Relaxed structures: Pnma ZrPtGe(001) on Fm-3m Al(100)

3 cells of ZrPtGe(001) on 10 of Al(100), with [010] along [001]; the film is strained by +0.0% and −0.7% in the plane and +0.4% along its normal. The learned potential PET-MAD placed the film on the substrate, for up to three pairs of terminations. DFT then relaxed up to 6 Å on each side of the interface, with the rest of the substrate held and the rest of the film rigid, and the same atoms of each slab alone.

The interface (60 Al, 18 Ge, 18 Pt and 18 Zr atoms), relaxed in r2SCAN+rVV10:
114
Lattice="2.8127 2.8127 0 -14.0635 14.0635 0 0 0 35.84" pbc="T T F"
Al 1.404 1.403 6.69
Al -1.409 4.216 6.69
Al 1.404 4.216 6.69
Al -4.221 7.028 6.69
Al -1.409 7.028 6.69
Al -7.034 9.841 6.69
Al -4.221 9.841 6.69
Al -9.847 12.654 6.69
Al -7.034 12.654 6.69
Al -9.847 15.466 6.69
Al -0.002 2.811 8.72
Al 2.81 2.811 8.72
Al -2.815 5.624 8.72
Al -0.002 5.624 8.72
Al -5.628 8.436 8.72
Al -2.815 8.436 8.72
Al -8.441 11.249 8.72
Al -5.628 11.249 8.72
Al -11.253 14.062 8.72
Al -8.441 14.062 8.72
Al 1.406 1.406 10.734
Al -4.219 4.219 10.734
Al -1.407 4.219 10.734
Al 1.406 4.219 10.734
Al -7.032 7.032 10.734
Al -4.219 7.031 10.734
Al -9.845 9.844 10.734
Al -7.032 9.844 10.734
Al -12.657 12.657 10.734
Al -9.845 12.657 10.734
Al -2.767 2.769 12.735
Al -2.855 5.669 12.72
Al -8.428 11.243 12.72
Al -11.252 11.254 12.742
Al 0 0.002 12.78
Al 0.02 2.795 12.765
Al -5.681 5.682 12.845
Al -8.411 8.413 12.777
Al -11.267 14.082 12.817
Al -5.619 8.434 12.883
Al -4.184 4.187 14.457
Al -9.907 9.912 14.695
Al -1.416 1.421 14.806
Al -1.368 4.184 14.797
Al -7.12 9.939 14.798
Al -12.618 12.623 14.837
Al -9.899 12.717 14.782
Al -12.631 15.45 14.839
Al -6.983 6.989 14.936
Al -4.088 6.909 15.574
Pt -4.583 4.595 16.746
Al -8.627 8.636 16.714
Al -13.953 13.962 16.686
Al -0.014 2.837 16.781
Al -8.683 11.505 16.755
Al -5.879 8.7 16.854
Al -2.772 2.783 17.229
Al -11.588 11.599 17.19
Al -11.466 14.289 17.448
Al -2.61 5.434 17.838
Al -6.077 6.088 18.085
Pt -1.123 1.134 18.326
Pt -10.012 10.023 18.254
Pt -1.056 3.88 18.979
Pt -10.085 12.909 18.953
Pt -5.458 8.282 19.197
Ge 1.051 1.772 19.49
Ge -8.234 11.057 19.676
Ge -3.746 6.571 19.785
Zr -13.046 13.058 19.763
Zr -3.812 3.824 20.018
Zr -8.284 8.296 19.95
Zr -1.376 1.387 21.108
Zr -10.72 10.732 21.083
Zr -6.058 6.07 21.226
Ge -10.663 13.487 21.448
Ge -1.305 4.13 21.512
Ge -5.992 8.817 21.588
Pt -12.468 15.293 21.899
Pt -3.092 5.917 22.108
Pt -7.782 10.607 22.061
Pt -12.517 12.529 22.949
Pt -3.133 3.145 22.979
Pt -7.842 7.854 23.003
Ge -0.259 0.271 23.382
Ge -9.662 9.675 23.422
Ge -4.96 4.972 23.468
Zr -0.204 3.03 23.886
Zr -4.892 7.718 23.886
Zr -9.58 12.406 23.886
Zr -2.586 5.41 24.971
Zr -7.273 10.098 24.971
Zr -11.961 14.786 24.971
Ge -2.646 2.658 25.386
Ge -7.333 7.346 25.386
Ge -12.021 12.034 25.386
Pt -0.788 0.805 25.847
Pt -5.476 5.493 25.847
Pt -10.164 10.181 25.847
Pt -0.751 3.578 26.72
Pt -5.439 8.266 26.72
Pt -10.127 12.954 26.72
Ge 1.103 1.719 27.472
Ge -3.585 6.407 27.472
Ge -8.273 11.094 27.472
Zr -3.652 3.658 27.796
Zr -8.339 8.346 27.796
Zr -13.027 13.033 27.796
Zr -1.47 1.48 28.586
Zr -6.158 6.168 28.586
Zr -10.846 10.855 28.586
Ge -1.292 4.113 29.244
Ge -5.98 8.801 29.244
Ge -10.668 13.489 29.244

The strained slab of Pnma ZrPtGe(001) alone (18 Ge, 18 Pt and 18 Zr atoms), relaxed in r2SCAN+rVV10:
54
Lattice="2.8127 2.8127 0 -14.0635 14.0635 0 0 0 24" pbc="T T F"
Pt -0.995 1.013 6.634
Pt -5.683 5.701 6.634
Pt -10.37 10.389 6.634
Ge 1.251 1.58 7.229
Ge -3.437 6.268 7.229
Ge -8.124 10.955 7.229
Pt -0.825 3.656 7.439
Pt -5.512 8.344 7.439
Pt -10.2 13.032 7.439
Zr -3.613 3.631 8.05
Zr -8.301 8.319 8.05
Zr -12.989 13.007 8.05
Zr -1.369 1.387 9.172
Zr -6.057 6.074 9.172
Zr -10.745 10.762 9.172
Ge -1.351 4.182 9.755
Ge -6.039 8.869 9.755
Ge -10.727 13.557 9.755
Pt -3.194 6.025 9.895
Pt -7.882 10.713 9.895
Pt -12.57 15.4 9.895
Pt -3.177 3.194 11.099
Pt -7.865 7.882 11.099
Pt -12.552 12.57 11.099
Ge -0.274 0.292 11.498
Ge -4.962 4.98 11.498
Ge -9.65 9.667 11.498
Zr -0.211 3.042 11.987
Zr -4.898 7.729 11.987
Zr -9.586 12.417 11.987
Zr -2.592 5.422 13.072
Zr -7.28 10.11 13.072
Zr -11.967 14.797 13.072
Ge -2.652 2.67 13.487
Ge -7.339 7.357 13.487
Ge -12.027 12.045 13.487
Pt -0.795 0.817 13.948
Pt -5.482 5.505 13.948
Pt -10.17 10.193 13.948
Pt -0.757 3.59 14.82
Pt -5.445 8.278 14.82
Pt -10.133 12.966 14.82
Ge 1.096 1.73 15.573
Ge -3.591 6.418 15.573
Ge -8.279 11.106 15.573
Zr -3.658 3.669 15.897
Zr -8.346 8.357 15.897
Zr -13.033 13.045 15.897
Zr -1.476 1.491 16.687
Zr -6.164 6.179 16.687
Zr -10.852 10.867 16.687
Ge -1.298 4.125 17.345
Ge -5.986 8.813 17.345
Ge -10.674 13.5 17.345

The interface (60 Al, 18 Ge, 18 Pt and 18 Zr atoms), relaxed in r2SCAN+rVV10:
114
Lattice="2.8127 2.8127 0 -14.0635 14.0635 0 0 0 35.84" pbc="T T F"
Al 1.404 1.403 6.912
Al -1.409 4.216 6.912
Al 1.404 4.216 6.912
Al -4.221 7.028 6.912
Al -1.409 7.028 6.912
Al -7.034 9.841 6.912
Al -4.221 9.841 6.912
Al -9.847 12.654 6.912
Al -7.034 12.654 6.912
Al -9.847 15.466 6.912
Al -0.002 2.811 8.942
Al 2.81 2.811 8.942
Al -2.815 5.624 8.942
Al -0.002 5.624 8.942
Al -5.628 8.436 8.942
Al -2.815 8.436 8.942
Al -8.441 11.249 8.942
Al -5.628 11.249 8.942
Al -11.253 14.062 8.942
Al -8.441 14.062 8.942
Al 1.406 1.406 10.956
Al -4.219 4.219 10.956
Al -1.407 4.219 10.956
Al 1.406 4.219 10.956
Al -7.032 7.032 10.956
Al -4.219 7.031 10.956
Al -9.845 9.844 10.956
Al -7.032 9.844 10.956
Al -12.657 12.657 10.956
Al -9.845 12.657 10.956
Al -5.674 8.399 12.932
Al 0.073 0.084 12.997
Al 0.053 2.863 13.036
Al -2.814 5.576 12.986
Al 0.01 5.61 13.013
Al -2.845 8.392 12.97
Al -5.686 11.232 12.958
Al -8.504 11.261 13.041
Al -11.177 14.118 12.995
Al -11.239 11.25 13.054
Al -4.288 6.917 14.936
Al -7.118 9.788 14.915
Al -4.339 9.759 14.904
Al -1.473 6.949 15.014
Al -12.519 12.781 14.979
Al -12.457 15.647 15.03
Al -1.284 1.592 15.114
Al -1.434 4.24 15.077
Al -7.043 12.558 15.153
Al -9.81 12.659 15.221
Al -5.787 8.25 16.715
Al -3.071 8.325 16.976
Al 0.383 0.397 17.112
Al 0.409 3.114 17.106
Al -3.188 5.635 17.093
Al -5.72 10.883 17.13
Al -10.887 14.569 17.123
Al -0.428 5.639 17.235
Al -8.417 10.847 17.235
Al -8.374 13.796 17.26
Pt -12.096 13.121 18.637
Pt -6.936 9.175 18.686
Pt -2.008 4.29 18.752
Ge -5.11 7.16 19.101
Ge -0.615 2.2 19.232
Ge -9.839 11.875 19.253
Zr 2.134 2.27 19.629
Zr -2.313 7.163 19.559
Zr -7.053 11.931 19.645
Zr -0.02 4.711 20.741
Zr -4.646 9.484 20.656
Zr -9.441 14.062 20.758
Ge -2.768 4.695 21.137
Ge -7.42 9.417 21.146
Ge -12.219 13.987 21.109
Pt 0.076 1.756 21.636
Pt -4.557 6.522 21.554
Pt -9.273 11.19 21.638
Pt -1.791 6.528 22.583
Pt -6.46 11.231 22.577
Pt -11.213 15.845 22.585
Ge 1.04 3.639 23.05
Ge -3.61 8.363 23
Ge -8.321 13.033 23.056
Zr -1.695 3.594 23.483
Zr -6.359 8.29 23.467
Zr -11.092 12.96 23.482
Zr 0.672 1.229 24.536
Zr -4.016 5.917 24.536
Zr -8.704 10.605 24.536
Ge -1.29 6.002 25.024
Ge -5.978 10.69 25.024
Ge -10.666 15.377 25.024
Pt 0.524 4.195 25.441
Pt -4.163 8.883 25.441
Pt -8.851 13.57 25.441
Pt -2.251 4.152 26.461
Pt -6.939 8.84 26.461
Pt -11.627 13.528 26.461
Ge -0.44 2.341 26.776
Ge -5.127 7.028 26.776
Ge -9.815 11.716 26.776
Zr -2.294 7.003 27.485
Zr -6.981 11.69 27.485
Zr -11.669 16.378 27.485
Zr -0.028 4.74 28.384
Zr -4.715 9.428 28.384
Zr -9.403 14.116 28.384
Pt 0.133 1.75 29.046
Pt -4.555 6.438 29.046
Pt -9.243 11.126 29.046
Ge -2.72 4.614 29.051
Ge -7.407 9.301 29.051
Ge -12.095 13.989 29.051

The strained slab of Pnma ZrPtGe(001) alone (18 Ge, 18 Pt and 18 Zr atoms), relaxed in r2SCAN+rVV10:
54
Lattice="2.8127 2.8127 0 -14.0635 14.0635 0 0 0 24" pbc="T T F"
Ge -0.386 2.281 6.99
Pt -2.216 4.11 6.974
Ge -5.074 6.969 6.99
Pt -6.904 8.798 6.974
Ge -9.762 11.657 6.99
Pt -11.592 13.486 6.974
Zr 2.335 2.373 7.63
Zr -2.353 7.06 7.63
Zr -7.041 11.748 7.63
Zr 0.044 4.664 8.585
Zr -4.643 9.352 8.585
Zr -9.331 14.039 8.585
Ge -2.781 4.676 9.241
Ge -7.469 9.364 9.241
Ge -12.157 14.052 9.241
Pt 0.091 1.804 9.536
Pt -4.597 6.492 9.536
Pt -9.284 11.179 9.536
Pt -1.823 6.531 10.561
Pt -6.511 11.219 10.561
Pt -11.199 15.907 10.561
Ge 1.051 3.657 11
Ge -3.637 8.345 11
Ge -8.325 13.033 11
Zr -1.682 3.577 11.48
Zr -6.369 8.265 11.48
Zr -11.057 12.953 11.48
Zr 0.666 1.23 12.518
Zr -4.022 5.917 12.518
Zr -8.71 10.605 12.518
Ge -1.296 6.002 13.006
Ge -5.984 10.69 13.006
Ge -10.672 15.378 13.006
Pt 0.519 4.196 13.423
Pt -4.169 8.883 13.423
Pt -8.857 13.571 13.423
Pt -2.257 4.153 14.443
Pt -6.944 8.84 14.443
Pt -11.632 13.528 14.443
Ge -0.445 2.341 14.758
Ge -5.133 7.029 14.758
Ge -9.821 11.717 14.758
Zr -2.299 7.003 15.467
Zr -6.987 11.691 15.467
Zr -11.675 16.379 15.467
Zr -0.033 4.741 16.366
Zr -4.721 9.429 16.366
Zr -9.409 14.117 16.366
Pt 0.127 1.751 17.027
Ge -2.725 4.614 17.034
Pt -4.561 6.439 17.027
Ge -7.413 9.302 17.034
Pt -9.248 11.127 17.027
Ge -12.101 13.99 17.034
